Relaxed point defects in GeSi7O16 (P3121)

Each is one defect in a periodic cell, named by the atoms that it adds and removes. Nearby atoms may have rearranged, and its site needn't be the most stable one. Unless it was free, the lattice is the bulk crystal's, which may come from another functional.

One interstitial C atom (CGe3O48Si21, charge -2), loosely relaxed in r2SCAN:
73
Lattice="-4.9322 -8.5428 0 -9.8644 0 0 0 0 -10.8687" pbc="T T T"
Si -13.464 -6.278 -10.852
Si -6.098 -2.039 -10.785
O -9.342 -1.949 -10.427
O -12.022 -6.086 -10.176
O -7.119 -5.951 -10.202
O -4.609 -1.806 -10.202
O -9.554 -6.804 -9.799
O -4.677 -6.693 -9.727
O -2.161 -2.684 -9.657
O -7.055 -2.558 -9.585
Si -10.989 -6.675 -9.06
Si -6.108 -6.438 -9.025
Si -8.606 -2.435 -9.014
Si -3.595 -2.283 -9.037
O -9.285 -3.901 -8.655
O -11.398 -8.136 -8.558
O -6.628 -7.794 -8.359
O -4.12 -3.631 -8.336
O -3.488 -1.095 -7.976
O -6.016 -5.305 -7.87
O -10.949 -5.636 -7.826
C -8.829 -1.458 -7.577
Si -10.092 -4.358 -7.306
Ge -7.619 -0.117 -7.267
Si -7.562 -8.492 -7.23
Si -5.086 -4.184 -7.168
O -10.109 -1.174 -7.106
O -13.339 -7.122 -6.777
O -8.584 -7.323 -6.743
O -11.078 -3.329 -6.565
O -5.971 -2.984 -6.576
O -9.063 -4.857 -6.142
O -4.201 -4.791 -5.953
O -2.065 -0.56 -5.854
O -6.43 -0.411 -5.914
Si -10.907 -1.892 -5.701
Si -8.568 -6.259 -5.539
Si -13.386 -6.189 -5.491
Si -6.03 -1.876 -5.383
O -7.065 -6.016 -4.972
O -11.931 -5.999 -4.818
O -4.569 -1.759 -4.725
O -9.568 -1.742 -4.745
O -2.046 -2.5 -4.368
O -9.494 -6.795 -4.315
O -4.414 -6.838 -4.291
O -7.053 -2.44 -4.254
Si -10.96 -6.578 -3.671
Ge -6.015 -6.543 -3.684
Si -3.453 -2.263 -3.673
Si -8.538 -2.241 -3.653
O -6.509 -8.031 -2.952
O -11.502 -7.926 -2.956
O -8.978 -3.659 -2.996
O -4.045 -3.616 -2.958
O -10.856 -5.478 -2.498
O -8.464 -1.138 -2.455
O -6.001 -5.326 -2.426
O -3.461 -1.169 -2.442
Si -9.985 -4.271 -1.899
Si -7.526 -8.523 -1.802
Si -4.995 -4.218 -1.808
Si -7.514 -0.021 -1.796
O -11.056 -3.163 -1.408
O -8.427 -7.295 -1.252
O -13.378 -7.419 -1.133
O -5.966 -3.14 -1.101
O -4.048 -4.89 -0.675
O -9.102 -4.843 -0.668
O -6.602 -0.673 -0.629
O -1.741 -0.488 -0.519
Si -8.548 -6.219 -0.034
Ge -10.994 -2.058 -0.048

One interstitial C atom (CGe3O48Si21, charge -1, atomic moments summing to 0.6 μB), loosely relaxed in r2SCAN:
73
Lattice="-4.9322 -8.5428 0 -9.8644 0 0 0 0 -10.8687" pbc="T T T"
Si -5.955 -1.975 -10.83
C -9.235 -1.647 -10.42
O -4.454 -1.849 -10.252
O -12.051 -6.003 -10.172
O -7.152 -6.01 -10.247
O -9.57 -6.788 -9.772
O -4.675 -6.703 -9.764
O -2.078 -2.777 -9.572
O -6.834 -2.496 -9.552
Si -11.008 -6.56 -9.089
Si -6.122 -6.503 -9.095
Si -8.37 -2.392 -9.016
Si -3.534 -2.371 -9.029
O -11.444 -8.007 -8.518
O -6.597 -7.898 -8.43
O -9.006 -3.781 -8.446
O -4.157 -3.681 -8.324
O -10.927 -5.478 -7.891
O -6.062 -5.402 -7.903
O -3.469 -1.197 -7.912
O -8.464 -1.402 -7.719
Si -9.989 -4.323 -7.266
Si -2.57 -0.029 -7.272
Si -5.141 -4.278 -7.201
Ge -7.525 -0.031 -7.216
O -13.526 -7.294 -6.707
O -8.475 -7.463 -6.619
O -10.899 -3.155 -6.617
O -6.088 -3.12 -6.588
O -9.14 -4.978 -6.06
O -1.624 -0.649 -6.11
O -4.245 -4.892 -5.988
O -6.521 -0.567 -5.888
Si -8.623 -6.372 -5.433
Si -3.634 -6.285 -5.434
Si -10.99 -2.037 -5.444
Si -6.094 -2.041 -5.376
O -12.011 -6.152 -4.833
O -7.17 -6.026 -4.814
O -4.598 -1.886 -4.815
O -9.543 -1.795 -4.779
O -9.613 -6.968 -4.307
O -2.155 -2.526 -4.288
O -4.54 -6.893 -4.248
O -7.095 -2.566 -4.226
Si -11.077 -6.742 -3.617
Ge -6.104 -6.606 -3.56
Si -8.558 -2.297 -3.589
Si -3.614 -2.33 -3.62
O -9.111 -3.7 -3.008
O -4.158 -3.71 -2.976
O -11.642 -8.062 -2.927
O -6.636 -8.142 -2.949
O -10.923 -5.558 -2.527
O -3.657 -1.194 -2.472
O -8.511 -1.201 -2.426
O -6.055 -5.422 -2.279
Si -10.107 -4.334 -1.898
Si -5.077 -4.244 -1.752
Si -2.753 -0.044 -1.79
Si -7.659 -0.069 -1.595
O -11.199 -3.253 -1.396
O -8.533 -7.302 -1.289
O -13.289 -7.141 -1.305
O -6.019 -3.097 -1.135
O -9.183 -4.855 -0.658
O -6.381 -0.596 -0.672
O -4.12 -4.766 -0.565
O -1.984 -0.603 -0.505
Si -8.596 -6.238 -0.066
Ge -10.997 -2.092 -0.05
Si -3.617 -6.2 -0.016
O -8.731 -0.562 -0.047

One interstitial C atom (CGe3O48Si21, charge +1, atomic moments summing to 0.8 μB), loosely relaxed in r2SCAN:
73
Lattice="-4.9322 -8.5428 0 -9.8644 0 0 0 0 -10.8687" pbc="T T T"
Si -13.509 -6.35 -10.823
O -9.337 -1.926 -10.432
O -7.019 -5.978 -10.262
O -4.509 -1.817 -10.283
O -12.037 -6.079 -10.222
O -9.479 -6.63 -9.803
O -6.908 -2.629 -9.702
O -4.631 -6.859 -9.634
O -2.073 -2.531 -9.503
Si -8.434 -2.569 -9.288
Si -10.926 -6.494 -9.143
Si -6.098 -6.501 -9.032
Si -3.599 -2.267 -9.015
O -11.241 -7.986 -8.553
O -6.728 -7.825 -8.359
O -9.026 -3.73 -8.385
O -4.125 -3.635 -8.355
C -8.664 -1.099 -7.985
O -10.946 -5.42 -7.93
O -6 -5.364 -7.882
O -3.646 -1.096 -7.911
O -9.762 -0.863 -7.694
Si -7.667 -8.502 -7.225
Ge -12.212 -8.365 -7.17
Si -10.063 -4.275 -7.223
Si -5.094 -4.217 -7.203
O -13.273 -7.07 -6.725
O -8.643 -7.374 -6.616
O -10.974 -3.087 -6.627
O -6.036 -3.026 -6.622
O -9.177 -4.875 -6.028
O -4.208 -4.765 -5.953
O -1.87 -0.628 -6.023
O -6.448 -0.529 -5.838
Si -8.612 -6.267 -5.438
Si -3.545 -6.129 -5.4
Si -1.227 -1.989 -5.422
Si -6.055 -2.034 -5.341
O -7.098 -5.992 -4.951
O -9.6 -1.707 -4.844
O -11.949 -5.946 -4.741
O -4.617 -1.889 -4.66
O -4.47 -6.865 -4.298
O -7.157 -2.542 -4.289
O -9.532 -6.806 -4.225
O -2.14 -2.559 -4.221
Ge -6.077 -6.608 -3.676
Si -8.619 -2.26 -3.668
Si -10.997 -6.58 -3.583
Si -3.581 -2.372 -3.521
O -6.666 -8.138 -3.091
O -9.184 -3.651 -3.08
O -11.579 -7.96 -2.987
O -4.057 -3.795 -2.923
O -8.509 -1.182 -2.465
O -10.886 -5.546 -2.356
O -6.066 -5.46 -2.361
O -3.552 -1.261 -2.331
Si -10.018 -4.291 -1.859
Si -5.054 -4.349 -1.775
Si -7.561 -0.049 -1.809
Si -2.65 -0.014 -1.825
O -8.442 -7.305 -1.267
O -11.1 -3.225 -1.292
O -5.954 -3.129 -1.225
O -13.428 -7.47 -1.119
O -8.974 -4.763 -0.699
O -4.187 -4.961 -0.561
O -6.605 -0.677 -0.648
O -1.693 -0.462 -0.586
Si -8.457 -6.182 -0.097
Si -5.97 -2.032 -0.056
Ge -1.173 -2.024 -0.039

One interstitial C atom (CGe3O48Si21, charge +3, atomic moments summing to 0.7 μB), loosely relaxed in r2SCAN:
73
Lattice="-4.9322 -8.5428 0 -9.8644 0 0 0 0 -10.8687" pbc="T T T"
Si -8.688 -6.45 -10.785
C -10.125 -4.037 -10.524
O -12.1 -6.129 -10.219
O -4.694 -1.575 -10.206
O -7.273 -6.103 -10.129
O -9.434 -1.05 -10.058
O -7.167 -2.415 -9.967
Ge -1.292 -0.906 -10.034
O -4.745 -6.79 -9.805
O -9.693 -6.907 -9.636
O -9.495 -3.579 -9.453
O -2.231 -2.266 -9.502
Si -8.576 -2.185 -9.275
Si -11.203 -6.773 -9.053
Si -6.139 -6.54 -9.082
Si -3.801 -2.188 -9.015
O -11.729 -8.239 -8.632
O -6.616 -8.147 -8.613
O -4.305 -3.63 -8.514
O -11.246 -5.778 -7.762
O -6.035 -5.543 -7.839
O -3.751 -1.116 -7.789
O -8.48 -1.767 -7.713
Si -5.081 -4.337 -7.28
Ge -7.578 -0.337 -7.197
Si -2.601 -0.162 -7.219
O -8.181 -7.406 -6.582
O -13.517 -7.604 -6.528
O -5.939 -3.245 -6.488
Si -10.837 -5.001 -6.446
O -3.978 -4.994 -6.285
O -11.252 -3.471 -6.343
O -1.549 -0.876 -6.253
O -9.29 -5.112 -6.057
O -6.385 -0.672 -5.979
Si -13.417 -6.343 -5.545
Si -8.405 -6.312 -5.42
Si -10.971 -2.17 -5.387
Si -5.917 -2.095 -5.352
O -11.725 -5.959 -5.17
O -6.987 -5.783 -4.885
O -9.434 -1.997 -4.928
O -4.434 -1.858 -4.765
O -9.385 -6.878 -4.233
O -4.322 -6.62 -4.169
O -6.943 -2.509 -4.174
O -1.972 -2.404 -4.039
Si -10.869 -6.519 -3.739
Si -8.439 -2.229 -3.671
Ge -5.978 -6.423 -3.59
Si -3.502 -2.285 -3.518
O -11.659 -7.753 -3.156
O -6.741 -7.932 -3.139
O -3.991 -3.712 -2.941
O -8.93 -3.568 -2.869
O -10.901 -5.284 -2.673
O -8.518 -1.011 -2.618
O -3.542 -1.177 -2.332
O -6.024 -5.327 -2.247
Si -12.545 -8.404 -1.944
Si -7.634 -8.429 -1.883
Si -9.963 -4.245 -1.912
Si -4.995 -4.173 -1.754
O -13.489 -7.271 -1.29
O -8.654 -7.3 -1.274
O -5.883 -2.925 -1.282
O -6.608 -0.445 -0.815
O -10.595 -3.279 -0.681
O -1.691 -0.151 -0.641
O -9.259 -4.969 -0.514
O -4.121 -4.771 -0.53
Si -6.077 -1.813 -0.143
Si -3.684 -6.242 -0.045

One interstitial Ag atom (AgGe3O48Si21, charge +1), relaxed in r2SCAN:
73
Lattice="-4.9322 -8.5428 0 -9.8644 0 0 0 0 -10.8687" pbc="T T T"
Si -6.108 -1.963 -10.863
O -12.028 -5.85 -10.193
O -7.229 -5.913 -10.168
O -9.479 -2.162 -10.241
O -4.659 -1.693 -10.205
Ag -9.095 -0.001 -9.921
O -9.639 -6.825 -9.766
O -4.707 -6.394 -9.81
O -7.02 -2.648 -9.696
O -2.273 -2.746 -9.61
Si -11.067 -6.543 -9.086
Si -6.164 -6.344 -9.049
Si -8.477 -2.609 -9.017
Si -3.695 -2.241 -9.022
O -11.709 -7.976 -8.651
O -6.476 -7.832 -8.474
O -9.003 -3.972 -8.375
O -4.293 -3.54 -8.304
O -3.471 -1.048 -7.969
O -8.536 -1.451 -7.86
O -10.968 -5.566 -7.804
O -6.098 -5.325 -7.812
Si -7.421 -8.5 -7.315
Si -10.028 -4.406 -7.182
Ge -7.605 -0.083 -7.238
Si -5.134 -4.228 -7.118
O -13.629 -7.397 -6.659
O -8.341 -7.347 -6.675
O -10.89 -3.157 -6.641
O -6.049 -3.117 -6.397
O -1.563 -0.635 -6.182
O -9.159 -4.96 -5.95
O -4.125 -4.901 -6.045
O -6.483 -0.534 -5.999
Si -13.438 -6.302 -5.461
Si -10.95 -2.014 -5.488
Si -8.49 -6.33 -5.434
Si -6.024 -1.926 -5.307
O -11.895 -6.234 -4.985
O -7.034 -5.955 -4.844
O -9.495 -1.764 -4.826
O -4.538 -1.643 -4.761
O -9.448 -6.986 -4.303
O -2.107 -2.479 -4.32
O -4.395 -6.777 -4.15
O -7.027 -2.316 -4.108
Si -10.932 -6.663 -3.751
Ge -6.014 -6.54 -3.556
Si -8.541 -2.161 -3.578
Si -3.548 -2.249 -3.638
O -4.197 -3.643 -3.131
O -6.569 -8.079 -2.963
O -11.49 -7.949 -2.943
O -8.999 -3.568 -2.942
O -10.869 -5.443 -2.705
O -3.463 -1.261 -2.351
O -8.594 -0.996 -2.436
O -6.025 -5.371 -2.254
Si -10.022 -4.315 -1.951
Si -5.066 -4.131 -1.863
Si -12.51 -8.449 -1.804
Si -2.581 -0.046 -1.756
O -11.134 -3.262 -1.412
O -5.986 -2.96 -1.252
O -8.433 -7.403 -1.17
O -13.358 -7.195 -1.166
O -9.198 -4.933 -0.706
O -4.017 -4.595 -0.714
O -6.789 -0.592 -0.547
O -1.645 -0.577 -0.521
Si -3.577 -5.981 -0.067
Si -8.623 -6.275 -0.027
Ge -11.12 -2.217 -0.034

One interstitial Ag atom (AgGe3O48Si21, charge +3), loosely relaxed in r2SCAN:
73
Lattice="-4.9322 -8.5428 0 -9.8644 0 0 0 0 -10.8687" pbc="T T T"
Si -13.343 -6.107 -10.812
Ge -11.182 -2.287 -10.763
Si -6.041 -1.976 -10.832
O -7.062 -6.122 -10.285
O -9.558 -1.736 -10.347
O -4.579 -1.799 -10.172
O -11.936 -5.91 -10.126
O -4.627 -6.843 -9.876
O -9.502 -6.765 -9.675
O -7.112 -2.408 -9.703
O -2.229 -2.728 -9.387
Si -6.086 -6.585 -9.081
Si -8.593 -2.274 -9.098
Si -10.937 -6.545 -8.99
Si -3.717 -2.28 -8.891
O -11.504 -7.987 -8.556
O -9.198 -3.671 -8.563
O -6.527 -8.014 -8.477
O -4.309 -3.607 -8.234
O -5.988 -5.494 -7.91
O -8.683 -1.215 -7.89
O -10.901 -5.486 -7.775
O -3.59 -1.088 -7.826
Ge -12.541 -8.539 -7.26
Si -7.498 -8.519 -7.263
Si -10.002 -4.241 -7.258
Si -5.219 -4.31 -7.114
O -8.36 -7.264 -6.734
O -13.54 -7.225 -6.706
O -10.906 -3.093 -6.58
O -6.243 -3.204 -6.517
O -8.97 -4.777 -6.13
O -6.614 -0.602 -5.963
O -1.691 -0.585 -6.047
O -4.298 -4.865 -5.904
Si -8.467 -6.19 -5.54
Si -13.463 -6.24 -5.423
Si -6.159 -2.037 -5.389
Si -1.153 -1.977 -5.418
O -11.944 -6.042 -4.912
O -7.007 -5.947 -4.871
O -4.641 -1.886 -4.864
O -9.584 -1.68 -4.721
O -9.449 -6.759 -4.389
O -2.166 -2.497 -4.26
O -4.407 -6.891 -4.156
O -7.105 -2.44 -4.136
Si -10.919 -6.545 -3.773
Si -3.655 -2.351 -3.681
Ge -6.014 -6.55 -3.595
Si -8.587 -2.181 -3.563
O -11.402 -7.943 -3.097
O -4.171 -3.709 -2.983
O -9.108 -3.528 -2.878
O -6.539 -8.078 -2.785
O -10.86 -5.499 -2.55
O -3.71 -1.186 -2.52
O -8.461 -0.994 -2.403
O -5.975 -5.498 -2.198
Si -12.239 -8.509 -1.877
Si -10.034 -4.327 -1.84
Si -2.857 -0.043 -1.834
Si -5.057 -4.241 -1.745
O -11.195 -3.341 -1.252
O -8.597 -7.369 -1.209
O -13.191 -7.287 -1.159
O -5.994 -3.099 -1.121
Ag -5.1 -8.282 -0.881
O -6.457 -0.574 -0.673
O -9.104 -4.874 -0.634
O -4.041 -4.767 -0.58
O -1.937 -0.693 -0.574
Si -8.564 -6.255 -0.006

One interstitial Ag atom (AgGe3O48Si21, charge -1), loosely relaxed in r2SCAN:
73
Lattice="-4.9322 -8.5428 0 -9.8644 0 0 0 0 -10.8687" pbc="T T T"
Si -8.655 -6.301 -10.848
Si -13.246 -6.247 -10.848
Si -5.975 -2.082 -10.77
O -11.817 -5.34 -10.601
O -9.314 -1.876 -10.409
O -4.501 -1.813 -10.115
O -7.309 -6.051 -10.032
O -4.751 -6.225 -9.934
O -9.76 -6.854 -9.791
O -2.02 -2.693 -9.588
O -6.971 -2.495 -9.559
O -12.463 -7.282 -9.499
Si -11.233 -6.244 -9.387
Si -6.05 -6.336 -9.063
Si -8.505 -2.297 -9.056
Si -3.459 -2.325 -8.987
O -9.107 -3.696 -8.48
O -6.27 -7.805 -8.384
O -4.053 -3.565 -8.177
O -11.034 -5.41 -7.999
O -3.209 -1.069 -7.97
Ag -10.143 -8.475 -7.893
O -6.05 -5.25 -7.856
O -8.662 -1.206 -7.898
Ge -12.393 -8.54 -7.285
Si -7.175 -8.5 -7.265
Si -10.065 -4.305 -7.329
Si -5.102 -4.184 -7.102
O -13.548 -7.258 -6.753
O -8.26 -7.439 -6.676
O -10.951 -3.174 -6.586
O -6.025 -3.003 -6.51
O -9.15 -5.006 -6.195
O -1.431 -0.628 -6.062
O -4.235 -4.859 -5.914
O -7.155 -0.722 -5.6
Si -13.485 -6.303 -5.473
Si -8.529 -6.319 -5.52
Si -10.988 -2.076 -5.392
Si -6.24 -1.979 -5.259
O -11.98 -6.151 -4.884
O -7.087 -5.958 -4.911
O -4.749 -1.586 -4.726
O -9.584 -1.987 -4.636
O -9.533 -6.914 -4.402
O -2.303 -2.455 -4.355
O -4.486 -6.887 -4.22
O -7.039 -2.757 -4.08
Si -10.992 -6.679 -3.715
Ge -6.085 -6.582 -3.615
Si -3.735 -2.23 -3.639
Si -8.506 -2.408 -3.509
O -4.354 -3.618 -3.12
O -6.714 -8.108 -3.039
O -11.466 -8.029 -2.978
O -8.992 -3.811 -2.9
O -10.896 -5.54 -2.579
O -8.42 -1.228 -2.403
O -3.603 -1.239 -2.354
O -6.16 -5.417 -2.327
Si -10.065 -4.384 -1.847
Si -5.042 -4.341 -1.836
Si -7.447 -0.089 -1.77
Si -2.686 -0.041 -1.783
O -11.044 -3.151 -1.451
O -8.5 -7.369 -1.189
O -13.25 -7.481 -1.089
O -3.894 -5.029 -1.022
O -5.888 -3.281 -0.959
O -6.447 -0.76 -0.681
O -9.194 -4.916 -0.594
O -1.755 -0.538 -0.553
Ge -10.955 -2.083 -0.075

One interstitial Ag atom (AgGe3O48Si21, atomic moments summing to 0.8 μB), loosely relaxed in r2SCAN:
73
Lattice="-4.9322 -8.5428 0 -9.8644 0 0 0 0 -10.8687" pbc="T T T"
Si -8.636 -6.324 -10.831
Si -6.025 -1.953 -10.789
O -11.942 -5.772 -10.502
O -9.357 -1.819 -10.394
O -7.207 -6.075 -10.139
O -4.548 -1.727 -10.136
O -4.617 -6.435 -9.884
O -9.672 -6.893 -9.714
O -2.093 -2.739 -9.679
O -6.999 -2.446 -9.589
Si -11.183 -6.47 -9.259
Si -6.01 -6.392 -9.101
Si -8.535 -2.312 -9.078
Si -3.496 -2.295 -9.041
O -12.098 -7.755 -8.931
O -9.125 -3.726 -8.541
O -6.257 -7.837 -8.406
O -4.103 -3.537 -8.243
O -11.045 -5.447 -8.005
O -3.183 -1.089 -7.979
O -6.008 -5.278 -7.928
O -8.696 -1.27 -7.865
Si -10.06 -4.333 -7.366
Ag -5.171 -0.093 -7.42
Ge -12.546 -8.534 -7.275
Si -7.142 -8.527 -7.271
Si -5.108 -4.183 -7.155
O -13.621 -7.256 -6.677
O -8.213 -7.466 -6.64
O -10.937 -3.2 -6.617
O -6.068 -3.032 -6.543
O -9.112 -5.019 -6.251
O -1.375 -0.651 -6.084
O -4.219 -4.82 -5.962
O -7.128 -0.717 -5.617
Si -8.494 -6.301 -5.523
Si -3.618 -6.238 -5.444
Si -10.954 -2.107 -5.421
Si -6.228 -2.01 -5.286
O -11.954 -6.108 -4.915
O -7.059 -5.906 -4.915
O -4.725 -1.593 -4.81
O -9.551 -2.044 -4.655
O -9.512 -6.878 -4.405
O -2.275 -2.461 -4.381
O -4.453 -6.756 -4.146
O -7.013 -2.741 -4.077
Si -10.977 -6.637 -3.735
Si -3.709 -2.201 -3.698
Ge -6.083 -6.515 -3.595
Si -8.487 -2.417 -3.502
O -4.352 -3.58 -3.166
O -11.492 -7.984 -3.012
O -6.697 -8.047 -3.036
O -8.927 -3.815 -2.845
O -10.894 -5.515 -2.578
O -8.423 -1.209 -2.423
O -3.604 -1.198 -2.426
O -6.158 -5.354 -2.295
Si -5.122 -4.182 -1.882
Si -10.033 -4.386 -1.831
Si -7.49 -0.028 -1.819
Si -2.699 -0.01 -1.814
O -11.038 -3.179 -1.436
O -13.361 -7.406 -1.199
O -8.534 -7.362 -1.205
O -5.963 -3.085 -1.065
O -3.982 -4.788 -0.934
O -6.534 -0.604 -0.641
O -1.776 -0.524 -0.585
O -9.244 -4.944 -0.536
Si -3.551 -6.14 -0.19
Ge -10.979 -2.063 -0.098

One interstitial Ag atom (AgGe3O48Si21, charge +2, atomic moments summing to 0.9 μB), loosely relaxed in r2SCAN:
73
Lattice="-4.9322 -8.5428 0 -9.8644 0 0 0 0 -10.8687" pbc="T T T"
Si -6.058 -1.991 -10.855
O -11.957 -5.848 -10.255
O -9.476 -2.089 -10.303
O -7.13 -5.894 -10.18
O -4.594 -1.758 -10.219
Ag -9.508 -0.025 -10.012
O -9.551 -6.758 -9.734
O -4.627 -6.49 -9.718
O -6.999 -2.596 -9.659
O -2.227 -2.819 -9.607
Si -11.003 -6.492 -9.1
Si -6.145 -6.321 -8.996
Si -8.464 -2.52 -9.035
Si -3.651 -2.29 -9.016
O -11.647 -7.914 -8.661
O -6.445 -7.834 -8.467
O -8.995 -3.833 -8.328
O -4.26 -3.575 -8.287
O -8.64 -1.196 -8.07
O -3.405 -1.083 -7.991
O -10.962 -5.474 -7.852
O -6.084 -5.309 -7.775
Ge -12.529 -8.515 -7.276
Si -7.423 -8.503 -7.305
Si -10.036 -4.344 -7.164
Si -5.126 -4.198 -7.082
O -13.627 -7.306 -6.68
O -8.373 -7.338 -6.742
O -10.909 -3.112 -6.611
O -6.065 -3.071 -6.429
O -1.583 -0.592 -6.136
O -9.172 -4.958 -5.959
O -4.153 -4.847 -5.97
O -6.541 -0.523 -6.024
Si -8.522 -6.349 -5.469
Si -13.445 -6.26 -5.435
Si -10.978 -1.982 -5.446
Si -6.048 -1.899 -5.317
O -11.901 -6.195 -4.966
O -7.055 -6.015 -4.881
O -9.515 -1.746 -4.798
O -4.567 -1.627 -4.752
O -9.478 -7.039 -4.353
O -2.139 -2.456 -4.29
O -4.398 -6.785 -4.14
O -7.037 -2.301 -4.116
Si -10.941 -6.693 -3.758
Ge -6.036 -6.575 -3.586
Si -8.548 -2.182 -3.577
Si -3.588 -2.244 -3.62
O -4.221 -3.642 -3.105
O -6.561 -8.116 -2.962
O -11.567 -7.952 -2.955
O -8.983 -3.614 -2.984
O -10.804 -5.528 -2.662
O -8.596 -1.07 -2.379
O -6.068 -5.405 -2.285
O -3.498 -1.26 -2.32
Si -9.971 -4.362 -1.969
Si -5.099 -4.187 -1.868
Si -12.495 -8.527 -1.782
Si -2.588 -0.054 -1.761
O -11.126 -3.326 -1.464
O -6.007 -3.044 -1.197
O -8.38 -7.387 -1.143
O -13.416 -7.364 -1.019
O -9.131 -4.894 -0.691
O -4.048 -4.709 -0.73
O -6.696 -0.62 -0.567
O -1.635 -0.626 -0.526
Ge -11.16 -2.302 -0.091
Si -8.55 -6.239 -0.019
Si -3.529 -6.036 -0.045

One interstitial Al atom (AlGe3O48Si21, charge +3), loosely relaxed in r2SCAN:
73
Lattice="-4.9322 -8.5428 0 -9.8644 0 0 0 0 -10.8687" pbc="T T T"
Si -6.085 -1.939 -10.85
O -9.653 -1.825 -10.259
O -12.134 -6.041 -10.181
O -4.634 -1.736 -10.178
O -7.176 -5.805 -10.081
O -4.782 -6.914 -9.851
O -9.594 -6.68 -9.776
O -2.266 -2.839 -9.716
O -7.094 -2.443 -9.656
Al -0.248 -0.151 -9.685
Si -11.026 -6.488 -9.082
Si -8.556 -2.321 -9.077
Si -6.163 -6.349 -8.994
Si -3.676 -2.355 -9.045
O -6.465 -7.967 -8.547
O -11.413 -7.944 -8.489
O -4.248 -3.679 -8.363
O -9.061 -3.576 -8.276
O -8.818 -0.819 -8.334
O -3.377 -1.197 -7.969
O -10.982 -5.358 -7.936
O -5.961 -5.436 -7.733
Ge -12.549 -8.419 -7.267
Si -2.547 -0.031 -7.275
Si -10.072 -4.271 -7.173
Si -5.074 -4.213 -7.087
O -8.377 -7.34 -6.817
O -13.596 -7.155 -6.721
O -10.993 -3.11 -6.555
O -5.993 -3.035 -6.51
O -9.15 -4.958 -6.054
O -1.571 -0.573 -6.132
O -6.771 -0.625 -5.969
O -4.116 -4.756 -5.916
Si -8.535 -6.347 -5.52
Si -13.418 -6.183 -5.407
Si -1.15 -1.972 -5.399
Si -6.092 -1.95 -5.308
O -11.879 -6.131 -4.932
O -7.055 -6.077 -4.942
O -9.532 -1.762 -4.797
O -4.665 -1.596 -4.626
O -9.492 -7.033 -4.405
O -4.394 -6.76 -4.156
O -7.064 -2.513 -4.164
O -2.199 -2.374 -4.249
Si -10.946 -6.742 -3.751
Ge -6.034 -6.548 -3.613
Si -8.56 -2.307 -3.62
Si -3.622 -2.185 -3.522
O -11.609 -8.056 -3.077
O -9.07 -3.756 -3.123
O -6.478 -8.077 -2.884
O -4.179 -3.587 -2.939
O -10.795 -5.684 -2.531
O -6.144 -5.337 -2.357
O -8.547 -1.256 -2.372
O -3.412 -1.208 -2.199
Si -9.996 -4.41 -2.003
Si -7.574 -0.069 -1.859
Si -5.142 -4.206 -1.804
Si -7.47 -8.49 -1.699
O -11.136 -3.293 -1.577
O -13.467 -7.474 -1.162
O -8.317 -7.271 -1.109
O -6.048 -3.077 -1.107
O -9.139 -4.769 -0.666
O -4.203 -4.882 -0.642
O -6.64 -0.575 -0.628
O -1.583 -0.499 -0.363
Ge -1.366 -2.298 -0.205
Si -3.626 -6.26 -0.108
Si -8.57 -6.126 -0.001

One interstitial Al atom (AlGe3O48Si21, charge +1), loosely relaxed in r2SCAN:
73
Lattice="-4.9322 -8.5428 0 -9.8644 0 0 0 0 -10.8687" pbc="T T T"
Si -8.431 -6.357 -10.856
Si -13.535 -6.367 -10.833
Si -6.011 -1.996 -10.748
O -11.996 -6.059 -10.448
O -6.977 -6.238 -10.19
O -4.524 -1.744 -10.172
O -9.22 -1.342 -10.177
O -9.523 -6.66 -9.718
O -2.176 -2.703 -9.68
O -4.531 -6.688 -9.52
O -6.979 -2.413 -9.53
Si -11.025 -6.446 -9.188
Si -3.567 -2.302 -8.955
Si -8.503 -2.137 -9
Si -6.029 -6.537 -8.914
O -11.539 -7.862 -8.608
O -9.187 -3.53 -8.533
O -4.249 -3.601 -8.296
O -6.465 -7.911 -8.211
O -11.091 -5.28 -8.073
O -6.107 -5.34 -7.833
O -3.426 -1.161 -7.845
O -8.511 -1.227 -7.649
Si -10.121 -4.177 -7.383
Ge -12.471 -8.391 -7.229
Si -5.227 -4.171 -7.15
Si -2.566 -0.001 -7.146
O -8.54 -7.432 -6.615
O -13.476 -7.106 -6.625
O -10.997 -3.066 -6.591
O -6.194 -3.004 -6.566
O -9.229 -4.909 -6.252
O -6.424 -0.364 -5.977
O -4.324 -4.727 -5.913
O -1.723 -0.608 -5.906
Si -8.659 -6.231 -5.55
Si -6.052 -1.841 -5.452
Si -3.652 -6.089 -5.371
Si -1.2 -2.028 -5.355
O -7.179 -5.842 -5.012
O -4.537 -1.815 -4.922
O -12.051 -5.85 -4.726
O -9.607 -1.789 -4.665
O -9.605 -6.71 -4.308
O -4.543 -6.733 -4.173
O -2.175 -2.587 -4.17
O -7.009 -2.161 -4.173
Ge -6.207 -6.471 -3.717
Si -3.694 -2.336 -3.66
Si -11.031 -6.418 -3.613
Si -8.496 -2.261 -3.623
O -6.804 -8.015 -3.178
O -8.773 -3.74 -3.072
O -4.337 -3.679 -3.02
O -11.666 -7.753 -2.906
O -3.747 -1.17 -2.522
O -6.288 -5.358 -2.372
O -10.808 -5.321 -2.435
O -8.57 -1.201 -2.27
Si -9.679 -4.319 -1.862
Si -2.731 -0.052 -1.949
Si -5.207 -4.31 -1.802
Si -12.413 -8.535 -1.737
O -10.362 -3.01 -1.182
O -8.495 -7.51 -1.121
O -13.584 -7.687 -0.967
O -5.995 -3.169 -0.993
O -1.665 -0.794 -0.965
Al -9.869 -1.314 -0.853
O -4.221 -5.103 -0.785
O -8.771 -4.974 -0.73
O -6.486 -0.656 -0.683
Ge -2.41 -2.883 -0.611
